Relaxed structures from a DFT study of Si substituting for Ni at the (111) twin boundary in MnP-type NiSi

They can include metastable forms and reference structures, such as a clean host or a free molecule. Learned potentials proposed many of the starting structures, and made any amorphous part.

A slab (Ni119Si121), relaxed in r2SCAN with the first 42 atoms held:
240
Lattice="10.3848 6.2326 0 -7.9396 6.2326 0 0 0 37.08" pbc="T T F"
Si -6.46 6.604 17.323
Si -0.352 6.603 17.323
Si 5.756 6.603 17.323
Ni -4.723 5.061 17.432
Ni 1.385 5.062 17.432
Ni 7.494 5.061 17.432
Si -2.501 4.282 17.643
Si 3.607 4.282 17.643
Si 1.776 10.515 17.643
Ni 2.162 2.571 17.686
Si -0.055 3.265 17.675
Ni 0.33 8.804 17.686
Ni 6.438 8.804 17.686
Si -1.886 9.498 17.675
Si 4.222 9.498 17.675
Si -4.05 7.264 17.844
Si 2.059 7.263 17.844
Si 8.167 7.263 17.844
Ni 0.085 1.333 18.978
Ni -0.811 5.036 18.977
Ni 5.298 5.035 18.977
Ni -1.746 7.565 18.978
Ni 4.362 7.565 18.978
Ni 3.466 11.268 18.977
Si -4.04 7.27 20.108
Si 2.068 7.269 20.108
Si 8.176 7.269 20.108
Ni 2.168 2.575 20.275
Si -0.048 3.268 20.272
Si -2.494 4.283 20.309
Si 3.614 4.283 20.309
Ni 0.337 8.808 20.275
Ni 6.445 8.808 20.275
Si -1.879 9.5 20.272
Si 4.229 9.5 20.272
Si 1.783 10.516 20.309
Ni -4.713 5.064 20.511
Ni 1.395 5.064 20.511
Ni 7.504 5.064 20.511
Si -6.449 6.605 20.629
Si -0.341 6.605 20.629
Si 5.767 6.605 20.629
Ni -0.962 1 6.497
Ni -2.794 7.232 6.497
Ni 3.315 7.232 6.497
Ni -1.704 4.899 6.859
Ni 4.404 4.899 6.859
Ni 2.573 11.132 6.859
Si -5.633 5.254 7.183
Si 0.475 5.254 7.183
Si 6.583 5.254 7.183
Si 0.714 1.933 7.528
Si -1.794 2.803 7.471
Si 4.314 2.803 7.472
Si -1.117 8.166 7.528
Si 4.991 8.166 7.528
Si 2.483 9.035 7.471
Ni -3.954 3.649 7.608
Ni 2.154 3.649 7.608
Ni 0.323 9.882 7.608
Ni -5.077 7.37 7.867
Ni 1.031 7.37 7.867
Ni 7.139 7.37 7.867
Si -3.358 5.817 8.051
Si 2.75 5.817 8.051
Si 8.858 5.817 8.051
Ni -7.155 6.217 8.805
Ni -1.047 6.217 8.805
Ni 5.061 6.217 8.805
Ni -0.142 3.712 8.913
Ni 5.966 3.712 8.913
Ni 4.134 9.945 8.913
Si -4.021 4.027 9.792
Si 2.087 4.027 9.792
Si 0.256 10.26 9.792
Ni -2.259 2.536 9.915
Ni 3.849 2.536 9.915
Ni 2.018 8.769 9.915
Si 0 1.758 10.108
Si -5.48 6.989 10.109
Si 0.628 6.989 10.108
Si 6.736 6.989 10.108
Si -1.831 7.99 10.108
Si 4.277 7.99 10.108
Ni -3.24 6.22 10.314
Ni 2.868 6.22 10.314
Ni 8.976 6.22 10.314
Si -1.517 4.673 10.48
Si 4.592 4.673 10.48
Si 2.76 10.905 10.48
Ni -5.394 4.995 11.28
Ni 0.714 4.995 11.28
Ni 6.823 4.995 11.28
Ni 1.689 2.501 11.528
Ni -0.142 8.733 11.528
Ni 5.966 8.733 11.528
Si -2.161 2.814 12.206
Si 3.947 2.815 12.206
Si 2.116 9.047 12.206
Ni -0.446 1.292 12.438
Ni -2.277 7.525 12.438
Ni 3.831 7.525 12.438
Si -3.676 5.759 12.603
Si 2.432 5.759 12.603
Si 8.54 5.759 12.603
Si -6.138 6.748 12.669
Si -0.03 6.748 12.669
Si 6.078 6.748 12.669
Ni -1.429 4.983 12.79
Ni 4.679 4.984 12.79
Ni 2.848 11.216 12.79
Si 0.28 3.453 13.023
Si -1.552 9.685 13.023
Si 4.556 9.685 13.023
Ni -3.561 3.758 13.735
Ni 2.547 3.759 13.735
Ni 0.716 9.991 13.736
Ni -4.411 7.507 13.989
Ni 1.697 7.507 13.989
Ni 7.805 7.507 13.989
Si -0.323 1.557 14.729
Si -2.155 7.79 14.729
Si 3.953 7.79 14.73
Ni -6.545 6.265 14.98
Ni -0.437 6.264 14.98
Ni 5.671 6.264 14.98
Si -1.846 4.518 15.084
Si 4.263 4.518 15.084
Si 2.431 10.751 15.084
Si -4.311 5.504 15.17
Si 1.798 5.504 15.17
Si 7.906 5.504 15.171
Ni 0.403 3.722 15.307
Ni -1.428 9.954 15.306
Ni 4.68 9.954 15.306
Si 2.116 2.201 15.479
Si 0.284 8.434 15.479
Si 6.392 8.434 15.48
Ni -1.718 2.547 16.219
Ni -3.549 8.78 16.219
Ni 2.559 8.78 16.219
Ni -2.575 6.266 16.493
Ni 3.534 6.267 16.494
Ni 9.642 6.267 16.494
Ni -2.561 6.27 21.456
Ni 3.546 6.267 21.456
Ni 9.654 6.27 21.453
Ni -1.71 2.55 21.735
Ni -3.538 8.783 21.735
Ni 2.568 8.783 21.737
Si 2.131 2.205 22.477
Si 0.293 8.434 22.475
Si 6.403 8.434 22.479
Ni 0.417 3.719 22.634
Ni -1.419 9.955 22.641
Ni 4.694 9.954 22.638
Si -4.3 5.508 22.773
Si 1.808 5.504 22.776
Si 7.913 5.507 22.773
Si -1.835 4.522 22.868
Si 4.273 4.52 22.88
Si 2.443 10.756 22.866
Ni -6.534 6.266 22.968
Ni -0.425 6.263 22.97
Ni 5.68 6.266 22.982
Si -0.316 1.558 23.219
Si -2.142 7.794 23.226
Si 3.962 7.789 23.22
Ni -4.394 7.51 23.96
Ni 1.703 7.511 23.966
Ni 7.813 7.506 23.965
Ni -3.556 3.765 24.22
Ni 2.555 3.758 24.228
Ni 0.727 9.997 24.21
Si 0.282 3.451 24.913
Si -1.544 9.688 24.926
Si 4.568 9.674 24.921
Ni -1.417 4.988 25.161
Ni 4.681 4.982 25.187
Ni 2.859 11.221 25.166
Si -3.648 5.769 25.346
Si 2.435 5.764 25.335
Si 8.549 5.757 25.342
Si 6.098 6.741 25.301
Si -6.133 6.755 25.252
Si -0.019 6.751 25.281
Ni -0.443 1.293 25.514
Ni -2.26 7.531 25.524
Ni 3.851 7.523 25.514
Si -2.158 2.82 25.735
Si 2.135 9.058 25.728
Si 3.948 2.807 25.768
Ni 1.68 2.509 26.43
Ni -0.117 8.741 26.423
Ni 5.976 8.726 26.454
Ni -5.362 4.978 26.633
Ni 0.718 4.993 26.66
Ni 6.848 4.979 26.667
Si -1.528 4.7 27.469
Si 4.625 4.662 27.493
Si 2.79 10.956 27.491
Ni 2.898 6.206 27.602
Ni 8.991 6.227 27.631
Ni -3.239 6.245 27.675
Si -5.518 6.963 27.725
Si 0.638 6.986 27.831
Si -1.835 8.001 27.825
Si 4.303 7.955 27.849
Si 0.014 1.731 27.855
Si 6.732 6.942 27.892
Ni -2.265 2.51 28.006
Ni 2.05 8.754 27.999
Ni 3.824 2.505 28.077
Si -3.968 4.077 28.177
Si 2.123 4.066 28.168
Si 0.349 10.312 28.168
Ni -0.11 3.724 28.928
Ni 4.203 9.986 28.926
Ni 6.063 3.736 28.975
Ni -1.02 6.191 29.23
Ni 5.051 6.168 29.274
Ni -7.061 6.277 29.329
Si 2.879 5.884 29.933
Si -3.139 5.786 30.039
Si 9.01 5.877 29.991
Si -4.987 7.481 30.032
Ni 1.102 7.327 30.059
Ni 7.144 7.33 30.137
Ni 2.307 3.493 30.321
Si -1.062 8.199 30.252
Ni 0.438 9.867 30.336
Si -1.795 2.795 30.353
Ni -3.9 3.642 30.352
Si 4.918 8.235 30.402
Si 2.575 9.002 30.366
Si 0.516 2.045 30.481
Si 0.629 5.144 30.623
Si 4.528 4.156 30.674
Si -5.622 5.077 30.788
Si 6.69 5.186 30.856

A slab (Ni119Si121), relaxed in r2SCAN with the first 42 atoms held:
240
Lattice="10.3848 6.2326 0 -7.9396 6.2326 0 0 0 37.08" pbc="T T F"
Si -6.46 6.604 17.323
Si -0.352 6.603 17.323
Si 5.756 6.603 17.323
Ni -4.723 5.061 17.432
Ni 1.385 5.062 17.432
Ni 7.494 5.061 17.432
Si -2.501 4.282 17.643
Si 3.607 4.282 17.643
Si 1.776 10.515 17.643
Ni 2.162 2.571 17.686
Si -0.055 3.265 17.675
Ni 0.33 8.804 17.686
Ni 6.438 8.804 17.686
Si -1.886 9.498 17.675
Si 4.222 9.498 17.675
Si -4.05 7.264 17.844
Si 2.059 7.263 17.844
Si 8.167 7.263 17.844
Ni 0.085 1.333 18.978
Ni -0.811 5.036 18.977
Ni 5.298 5.035 18.977
Ni -1.746 7.565 18.978
Ni 4.362 7.565 18.978
Ni 3.466 11.268 18.977
Si -4.04 7.27 20.108
Si 2.068 7.269 20.108
Si 8.176 7.269 20.108
Ni 2.168 2.575 20.275
Si -0.048 3.268 20.272
Si -2.494 4.283 20.309
Si 3.614 4.283 20.309
Ni 0.337 8.808 20.275
Ni 6.445 8.808 20.275
Si -1.879 9.5 20.272
Si 4.229 9.5 20.272
Si 1.783 10.516 20.309
Ni -4.713 5.064 20.511
Ni 1.395 5.064 20.511
Ni 7.504 5.064 20.511
Si -6.449 6.605 20.629
Si -0.341 6.605 20.629
Si 5.767 6.605 20.629
Ni -1.021 0.995 6.469
Ni 3.187 7.333 6.453
Ni 4.36 5.176 6.676
Ni -2.994 7.288 6.693
Ni -1.657 4.889 6.808
Ni 2.511 11.205 6.818
Si -5.672 5.073 7.014
Si 0.503 5.274 7.14
Si 6.525 5.189 7.19
Si -1.849 2.806 7.431
Si 4.534 3.132 7.364
Si 0.585 2.03 7.467
Si 4.938 8.125 7.486
Si -1.145 8.191 7.538
Si 2.451 9.123 7.493
Ni -3.995 3.613 7.598
Ni 2.222 3.603 7.608
Ni 0.295 9.9 7.64
Ni 7.098 7.353 7.849
Si -5.034 7.515 7.813
Ni 1.008 7.403 7.855
Si 2.74 5.861 8.028
Si -3.233 5.66 8.104
Si 8.83 5.841 8.063
Ni -7.006 6.29 8.699
Ni -1.041 6.226 8.788
Ni 5.064 6.21 8.825
Ni -0.146 3.739 8.886
Ni 4.137 9.969 8.918
Ni 6.034 3.728 9.046
Ni 3.808 2.535 9.795
Si -4.043 4.008 9.802
Si 2.069 4.057 9.783
Si 0.314 10.306 9.822
Ni -2.267 2.535 9.908
Ni 2.026 8.784 9.915
Si 0.012 1.769 10.064
Si 0.634 7.002 10.107
Si 6.736 6.985 10.115
Si -1.832 7.971 10.139
Si 4.276 7.998 10.096
Si -5.49 6.99 10.214
Ni -3.246 6.219 10.322
Ni 2.869 6.223 10.298
Ni 8.984 6.249 10.317
Si 2.784 10.957 10.449
Si -1.512 4.677 10.478
Si 4.584 4.673 10.499
Ni -5.386 4.993 11.304
Ni 0.71 5.005 11.28
Ni 6.823 4.994 11.297
Ni 1.682 2.513 11.52
Ni -0.144 8.747 11.527
Ni 5.963 8.729 11.536
Si -2.166 2.822 12.201
Si 3.939 2.808 12.173
Si 2.12 9.058 12.201
Ni -0.451 1.304 12.422
Ni -2.28 7.525 12.441
Ni 3.831 7.528 12.427
Si -3.672 5.762 12.62
Si 2.432 5.766 12.6
Si 8.54 5.768 12.606
Si 6.075 6.741 12.675
Si -6.151 6.766 12.699
Si -0.032 6.758 12.667
Ni -1.428 4.989 12.788
Ni 4.674 4.976 12.793
Ni 2.85 11.223 12.779
Si 0.273 3.456 13.023
Si -1.558 9.682 13.034
Si 4.55 9.684 13.032
Ni -3.563 3.759 13.738
Ni 2.543 3.76 13.723
Ni 0.718 9.999 13.728
Ni -4.408 7.512 13.993
Ni 1.694 7.513 13.982
Ni 7.804 7.511 13.987
Si -0.324 1.558 14.723
Si -2.154 7.792 14.735
Si 3.95 7.786 14.727
Ni -6.544 6.265 14.986
Ni -0.436 6.266 14.981
Ni 5.669 6.262 14.982
Si -1.845 4.52 15.084
Si 4.258 4.515 15.081
Si 2.432 10.752 15.08
Si -4.311 5.504 15.176
Si 1.797 5.508 15.167
Si 7.905 5.506 15.171
Ni 0.404 3.722 15.303
Ni -1.429 9.955 15.312
Ni 4.68 9.952 15.31
Si 2.116 2.206 15.48
Si 0.285 8.438 15.477
Si 6.391 8.432 15.48
Ni -1.717 2.548 16.215
Ni -3.551 8.78 16.221
Ni 2.558 8.781 16.217
Ni -2.572 6.267 16.495
Ni 3.533 6.264 16.493
Ni 9.642 6.268 16.491
Ni -2.56 6.27 21.451
Ni 3.548 6.269 21.451
Ni 9.656 6.27 21.451
Ni -1.707 2.551 21.734
Ni -3.538 8.784 21.734
Ni 2.569 8.784 21.734
Si 2.128 2.2 22.477
Si 0.296 8.432 22.477
Si 6.404 8.432 22.477
Ni 0.418 3.721 22.634
Ni -1.413 9.954 22.634
Ni 4.695 9.954 22.634
Si -4.3 5.506 22.773
Si 1.808 5.506 22.773
Si 7.917 5.506 22.773
Si -1.832 4.523 22.87
Si 4.276 4.523 22.87
Si 2.445 10.755 22.87
Ni -6.535 6.266 22.979
Ni -0.427 6.266 22.978
Ni 5.681 6.266 22.978
Si -0.311 1.56 23.217
Si -2.143 7.792 23.217
Si 3.965 7.792 23.217
Ni -4.397 7.505 23.961
Ni 1.711 7.505 23.961
Ni 7.819 7.505 23.961
Ni -3.551 3.761 24.211
Ni 2.558 3.761 24.211
Ni 0.726 9.994 24.211
Si 0.297 3.45 24.923
Si -1.535 9.683 24.923
Si 4.573 9.683 24.923
Ni -1.417 4.988 25.171
Ni 4.691 4.988 25.172
Ni 2.86 11.221 25.172
Si -3.661 5.758 25.341
Si 2.447 5.758 25.341
Si 8.555 5.758 25.341
Si -6.113 6.742 25.293
Si -0.005 6.742 25.293
Si 6.103 6.742 25.293
Ni -0.423 1.29 25.507
Ni -2.254 7.523 25.507
Ni 3.854 7.523 25.507
Si -2.145 2.815 25.723
Si 3.963 2.815 25.723
Si 2.131 9.048 25.723
Ni 1.707 2.498 26.434
Ni -0.124 8.73 26.434
Ni 5.984 8.73 26.434
Ni -5.368 4.977 26.662
Ni 0.741 4.978 26.662
Ni 6.849 4.977 26.662
Si -1.504 4.68 27.48
Si 4.604 4.68 27.48
Si 2.772 10.913 27.48
Ni -3.215 6.212 27.618
Ni 2.894 6.212 27.618
Ni 9.002 6.212 27.618
Si 0.031 1.729 27.831
Si -1.8 7.962 27.831
Si 4.308 7.962 27.831
Si -5.476 6.952 27.867
Si 0.632 6.952 27.868
Si 6.74 6.952 27.867
Ni -2.244 2.499 27.986
Ni 3.864 2.499 27.986
Ni 2.033 8.732 27.986
Si -3.956 4.054 28.173
Si 2.152 4.054 28.173
Si 0.321 10.287 28.173
Ni -0.109 3.715 28.952
Ni 5.999 3.715 28.952
Ni 4.168 9.948 28.952
Ni -7.188 6.203 29.25
Ni -1.08 6.202 29.25
Ni 5.029 6.203 29.25
Si -3.225 5.887 30.006
Si 2.883 5.887 30.006
Si 8.991 5.887 30.005
Ni -5.087 7.358 30.094
Ni 1.022 7.358 30.094
Ni 7.13 7.358 30.094
Si -1.767 2.759 30.347
Si 4.341 2.759 30.346
Ni -3.909 3.616 30.338
Ni 2.199 3.616 30.338
Si 2.51 8.992 30.346
Ni 0.368 9.848 30.338
Si 0.616 1.974 30.392
Si -1.215 8.206 30.392
Si 4.893 8.206 30.392
Si -5.509 5.21 30.598
Si 0.599 5.21 30.598
Si 6.707 5.21 30.598
